Relaxed structures: I4/mmm TiGa3(001) on C2/m Ni3Sn4(001)

5 cells of TiGa3(001) on 3 of Ni3Sn4(001), with [2-10] along [1-30]; the film is strained by +2.3% and +2.2% in the plane and −1.3% along its normal. The learned potential PET-MAD placed the film on the substrate, for up to three pairs of terminations. DFT then relaxed up to 6 Å on each side of the interface, with the rest of the substrate held and the rest of the film rigid, and the same atoms of each slab alone.

The interface (45 Ga, 27 Ni, 36 Sn and 15 Ti atoms), relaxed in r2SCAN+rVV10:
123
Lattice="-6.0609 -6.0676 0 6.0609 -6.0676 0 0 0 40.32" pbc="T T F"
Sn -2.021 -9.985 7.212
Sn 2.02 -9.985 7.212
Sn 0 -3.917 7.212
Ni 0 -11.572 7.299
Ni -2.02 -5.504 7.299
Ni 2.02 -5.504 7.299
Sn -4.042 -7.096 7.671
Sn -0.002 -7.096 7.671
Sn 4.039 -7.096 7.671
Ni -0.001 -9.399 8.72
Ni -2.022 -3.331 8.72
Ni 2.019 -3.331 8.72
Sn 0 -11.771 9.746
Sn -2.02 -5.703 9.746
Sn 2.021 -5.703 9.746
Sn -2.021 -8.942 10.269
Sn 2.019 -8.942 10.269
Sn -0.001 -2.874 10.269
Ni -4.04 -7.268 10.436
Ni 0 -7.268 10.436
Ni 4.041 -7.268 10.436
Ni -2.02 -6.859 12.069
Ni 2.02 -6.859 12.069
Ni 0 -0.791 12.069
Sn -4.041 -5.152 12.185
Sn 0 -5.152 12.185
Sn 4.041 -5.152 12.185
Sn 0 -8.427 12.816
Sn -2.02 -2.36 12.816
Sn 2.02 -2.36 12.816
Ni 0 -10.773 13.758
Ni -2.02 -4.705 13.758
Ni 2.02 -4.705 13.758
Sn -2.02 -7.05 14.699
Sn 2.02 -7.05 14.699
Sn 0 -0.982 14.699
Sn -4.041 -4.257 15.331
Sn 0 -4.258 15.331
Sn 4.041 -4.257 15.331
Ni 0 -8.619 15.446
Ni -2.02 -2.551 15.446
Ni 2.02 -2.551 15.446
Ni -2.034 -8.236 17.113
Ni 2.015 -8.216 17.115
Ni -0.008 -2.167 17.108
Sn -4.081 -6.529 17.156
Sn -0.005 -6.525 17.167
Sn 4.022 -6.523 17.152
Sn -2.046 -3.704 17.817
Sn 2.015 -3.716 17.837
Sn 0.013 -9.718 17.891
Ni -2.076 -6.083 18.652
Ni 2.045 -6.102 18.726
Ni 6.006 -6.067 18.667
Sn -2.102 -8.323 19.777
Sn -0.047 -2.357 19.76
Sn 2.149 -8.377 19.918
Sn 0.033 -5.66 20.108
Sn -4.167 -5.654 20.199
Sn 4.071 -5.502 20.196
Ni -2.051 -4.12 20.357
Ni 1.978 -3.92 20.429
Ni -0.001 -9.831 20.514
Ga 0.358 -7.745 22.158
Ga -1.847 -2.674 22.24
Ti 0.609 -1.552 22.419
Ti 1.844 -10.032 22.48
Ti -1.965 -8.96 22.477
Ti 2.79 -6.444 22.452
Ga -0.603 -11.264 22.556
Ga -3.03 -6.478 22.596
Ti -0.738 -5.201 22.623
Ga 1.678 -4.009 22.763
Ga -0.056 -9.439 24.617
Ga 2.351 -8.251 24.579
Ga 4.763 -7.056 24.608
Ga 1.105 -5.895 24.643
Ga -2.508 -4.585 24.644
Ga 3.599 -4.642 24.634
Ga -3.696 -8.243 24.664
Ga -1.262 -7.07 24.68
Ga -4.94 -5.829 24.651
Ga -0.132 -3.358 24.651
Ti -0.686 -11.298 26.767
Ga 1.741 -10.074 26.769
Ga -1.883 -8.871 26.807
Ti 0.533 -7.654 26.771
Ti -3.116 -6.446 26.778
Ga 2.95 -6.444 26.781
Ga -0.694 -5.225 26.809
Ti 1.739 -4.008 26.771
Ti -1.899 -2.789 26.769
Ga 0.519 -1.582 26.811
Ga -0.077 -9.471 28.936
Ga -3.714 -8.258 28.936
Ga 2.348 -8.257 28.936
Ga -1.289 -7.044 28.936
Ga 4.771 -7.044 28.936
Ga -4.925 -5.83 28.936
Ga 1.135 -5.83 28.936
Ga -2.502 -4.617 28.936
Ga 3.56 -4.617 28.936
Ga -0.077 -3.403 28.936
Ti 1.737 -10.084 31.014
Ti -1.899 -8.87 31.014
Ti 2.949 -6.443 31.014
Ti -0.687 -5.23 31.014
Ti 0.525 -1.589 31.014
Ga -0.685 -11.296 31.09
Ga 0.527 -7.655 31.09
Ga -3.109 -6.442 31.09
Ga 1.74 -4.015 31.09
Ga -1.897 -2.801 31.09
Ga -0.083 -9.467 33.197
Ga -3.72 -8.254 33.197
Ga 2.345 -8.256 33.199
Ga -1.291 -7.043 33.199
Ga 4.766 -7.04 33.197
Ga -4.928 -5.829 33.199
Ga 1.129 -5.827 33.197
Ga -2.507 -4.613 33.197
Ga 3.558 -4.615 33.199
Ga -0.079 -3.402 33.199

The strained slab of I4/mmm TiGa3(001) alone (45 Ga and 15 Ti atoms), relaxed in r2SCAN+rVV10:
60
Lattice="-6.0609 -6.0676 0 6.0609 -6.0676 0 0 0 25.6" pbc="T T F"
Ga -0.701 -11.302 7.322
Ga 0.511 -7.658 7.307
Ga -3.124 -6.445 7.323
Ga 1.725 -4.022 7.308
Ga -1.912 -2.806 7.307
Ti 1.724 -10.083 7.65
Ti 2.935 -6.449 7.647
Ti -0.698 -5.231 7.647
Ti -1.912 -8.874 7.65
Ti 0.513 -1.597 7.65
Ga -0.094 -9.478 9.671
Ga -3.732 -8.268 9.671
Ga 2.33 -8.266 9.67
Ga -1.304 -7.054 9.669
Ga 4.753 -7.054 9.67
Ga -4.943 -5.839 9.669
Ga 1.118 -5.84 9.67
Ga -2.518 -4.624 9.67
Ga 3.54 -4.625 9.669
Ga -0.094 -3.412 9.67
Ga 1.724 -10.085 11.804
Ga -1.913 -8.872 11.803
Ga 2.936 -6.444 11.803
Ga -0.701 -5.231 11.803
Ga 0.511 -1.59 11.803
Ti -0.701 -11.299 11.903
Ti 0.512 -7.657 11.904
Ti -3.125 -6.445 11.903
Ti 1.723 -4.018 11.904
Ti -1.913 -2.804 11.904
Ga -0.094 -9.476 14.037
Ga -3.731 -8.262 14.037
Ga 2.331 -8.262 14.038
Ga -1.306 -7.049 14.038
Ga 4.755 -7.049 14.037
Ga -4.942 -5.835 14.038
Ga 1.118 -5.835 14.037
Ga -2.518 -4.622 14.037
Ga 3.543 -4.622 14.038
Ga -0.093 -3.408 14.038
Ti 1.72 -10.089 16.115
Ti -1.916 -8.875 16.115
Ti 2.933 -6.448 16.115
Ti -0.704 -5.235 16.115
Ti 0.508 -1.594 16.115
Ga -0.701 -11.301 16.192
Ga 0.511 -7.66 16.192
Ga -3.126 -6.447 16.192
Ga 1.723 -4.02 16.192
Ga -1.913 -2.806 16.192
Ga -0.1 -9.472 18.299
Ga -3.736 -8.259 18.299
Ga 2.329 -8.261 18.3
Ga -1.308 -7.048 18.3
Ga 4.749 -7.045 18.299
Ga -4.944 -5.834 18.3
Ga 1.112 -5.832 18.299
Ga -2.524 -4.618 18.299
Ga 3.541 -4.62 18.3
Ga -0.096 -3.407 18.3

The interface (45 Ga, 27 Ni, 36 Sn and 15 Ti atoms), relaxed in r2SCAN+rVV10:
123
Lattice="-6.0609 -6.0676 0 6.0609 -6.0676 0 0 0 40.32" pbc="T T F"
Sn -2.021 -9.985 7.122
Sn 2.02 -9.985 7.122
Sn 0 -3.917 7.122
Ni 0 -11.572 7.21
Ni -2.02 -5.504 7.21
Ni 2.02 -5.504 7.21
Sn -4.042 -7.096 7.582
Sn -0.002 -7.096 7.582
Sn 4.039 -7.096 7.582
Ni -0.001 -9.399 8.631
Ni -2.022 -3.331 8.631
Ni 2.019 -3.331 8.631
Sn 0 -11.771 9.657
Sn -2.02 -5.703 9.657
Sn 2.021 -5.703 9.657
Sn -2.021 -8.942 10.18
Sn 2.019 -8.942 10.18
Sn -0.001 -2.874 10.18
Ni -4.04 -7.268 10.347
Ni 0 -7.268 10.347
Ni 4.041 -7.268 10.347
Ni -2.02 -6.859 11.98
Ni 2.02 -6.859 11.98
Ni 0 -0.791 11.98
Sn -4.041 -5.152 12.096
Sn 0 -5.152 12.096
Sn 4.041 -5.152 12.096
Sn 0 -8.427 12.727
Sn -2.02 -2.36 12.727
Sn 2.02 -2.36 12.727
Ni 0 -10.773 13.669
Ni -2.02 -4.705 13.669
Ni 2.02 -4.705 13.669
Sn -2.02 -7.05 14.61
Sn 2.02 -7.05 14.61
Sn 0 -0.982 14.61
Sn -4.041 -4.257 15.242
Sn 0 -4.258 15.242
Sn 4.041 -4.257 15.242
Ni 0 -8.619 15.357
Ni -2.02 -2.551 15.357
Ni 2.02 -2.551 15.357
Ni -2.035 -8.239 17.03
Ni 2.013 -8.201 16.994
Ni 0.008 -2.136 16.976
Sn -4.039 -6.53 17.084
Sn 0.003 -6.515 17.093
Sn 4.022 -6.505 17.105
Sn 0.012 -9.751 17.724
Sn -2.039 -3.671 17.742
Sn 2.009 -3.703 17.823
Ni 0.015 -12.092 18.627
Ni -2.022 -6.08 18.612
Ni 1.996 -6.074 18.689
Sn -0.026 -2.241 19.608
Sn -2.018 -8.393 19.739
Sn 2.016 -8.369 19.788
Sn -0.053 -5.633 20.145
Sn 4.019 -5.627 20.15
Sn -3.958 -5.537 20.135
Ni -0.031 -10.06 20.278
Ni -1.936 -3.829 20.294
Ni 1.904 -3.796 20.612
Ga -3.922 -7.906 22.268
Ga -0.326 -3.129 22.329
Ga -0.278 -9.067 22.415
Ga 4.556 -6.715 22.542
Ga -5.207 -5.366 22.506
Ga -2.693 -4.249 22.536
Ga 2.13 -7.893 22.561
Ga -1.415 -6.662 22.552
Ga 1.008 -5.421 22.626
Ga 3.319 -4.21 22.578
Ti 0.335 -1.21 24.427
Ti -2.077 -8.488 24.497
Ga -0.87 -10.911 24.609
Ti 1.587 -9.712 24.557
Ga 0.339 -7.298 24.64
Ga -3.302 -6.077 24.576
Ti 2.758 -6.083 24.576
Ti -0.874 -4.853 24.584
Ga -2.068 -2.433 24.615
Ga 1.546 -3.612 24.686
Ga -0.25 -9.089 26.715
Ga -3.902 -7.875 26.698
Ga 2.187 -7.895 26.725
Ga -1.484 -6.677 26.719
Ga 4.601 -6.676 26.709
Ga -5.113 -5.452 26.696
Ga 0.949 -5.473 26.71
Ga -2.682 -4.259 26.715
Ga 3.395 -4.246 26.703
Ga -0.272 -3.03 26.716
Ti -0.864 -10.922 28.828
Ti 0.348 -7.282 28.828
Ti -3.289 -6.068 28.828
Ti 1.56 -3.641 28.828
Ti -2.077 -2.428 28.828
Ga 1.561 -9.708 28.902
Ga -2.075 -8.495 28.902
Ga 2.773 -6.068 28.902
Ga -0.863 -4.854 28.902
Ga 0.349 -1.214 28.902
Ga -0.254 -9.1 31.042
Ga -3.891 -7.887 31.042
Ga 2.173 -7.89 31.042
Ga -1.463 -6.677 31.042
Ga 4.595 -6.673 31.042
Ga -5.1 -5.463 31.042
Ga 0.958 -5.46 31.042
Ga -2.678 -4.246 31.042
Ga 3.385 -4.25 31.042
Ga -0.251 -3.036 31.042
Ti 1.565 -9.718 33.079
Ti -2.071 -8.504 33.079
Ti 2.777 -6.077 33.079
Ti -0.859 -4.864 33.079
Ti 0.353 -1.223 33.079
Ga -0.862 -10.934 33.261
Ga 0.35 -7.293 33.261
Ga -3.287 -6.08 33.261
Ga 1.562 -3.653 33.261
Ga -2.074 -2.439 33.261

The strained slab of I4/mmm TiGa3(001) alone (45 Ga and 15 Ti atoms), relaxed in r2SCAN+rVV10:
60
Lattice="-6.0609 -6.0676 0 6.0609 -6.0676 0 0 0 24" pbc="T T F"
Ga -0.273 -9.076 6.596
Ga -3.909 -7.864 6.594
Ga 2.15 -7.864 6.594
Ga 4.576 -6.65 6.596
Ga -1.487 -6.649 6.595
Ga -5.123 -5.437 6.596
Ga 0.94 -5.436 6.595
Ga -2.698 -4.221 6.595
Ga 3.365 -4.224 6.595
Ga -0.272 -3.01 6.594
Ga -0.879 -10.898 8.703
Ti 1.545 -9.684 8.726
Ti -2.092 -8.471 8.726
Ga 0.332 -7.258 8.702
Ga -3.304 -6.044 8.703
Ti 2.757 -6.044 8.725
Ti -0.88 -4.83 8.725
Ga 1.545 -3.617 8.702
Ga -2.092 -2.404 8.702
Ti 0.333 -1.19 8.726
Ga -0.274 -9.078 10.85
Ga -3.91 -7.864 10.85
Ga 2.151 -7.864 10.85
Ga 4.576 -6.651 10.85
Ga 0.939 -5.437 10.85
Ga -2.698 -4.224 10.85
Ga 3.363 -4.224 10.85
Ga -0.273 -3.01 10.85
Ga -1.486 -6.65 10.85
Ga -5.122 -5.437 10.85
Ti -0.88 -10.897 12.977
Ti 0.332 -7.257 12.977
Ti -3.304 -6.043 12.977
Ti 1.544 -3.616 12.977
Ti -2.092 -2.403 12.977
Ga 1.545 -9.684 13.051
Ga -2.091 -8.47 13.051
Ga 2.758 -6.043 13.051
Ga -0.879 -4.83 13.051
Ga 0.333 -1.189 13.051
Ga -0.27 -9.075 15.191
Ga -3.906 -7.862 15.191
Ga 2.157 -7.865 15.191
Ga -1.479 -6.652 15.191
Ga 4.579 -6.648 15.191
Ga -5.116 -5.439 15.191
Ga 0.942 -5.435 15.191
Ga -2.694 -4.221 15.191
Ga 3.369 -4.225 15.191
Ga -0.267 -3.011 15.191
Ti 1.549 -9.693 17.228
Ti -2.087 -8.479 17.228
Ti 2.761 -6.052 17.228
Ti -0.875 -4.839 17.228
Ti 0.337 -1.198 17.228
Ga -0.878 -10.909 17.41
Ga 0.334 -7.268 17.41
Ga -3.302 -6.055 17.41
Ga 1.546 -3.628 17.41
Ga -2.09 -2.414 17.41
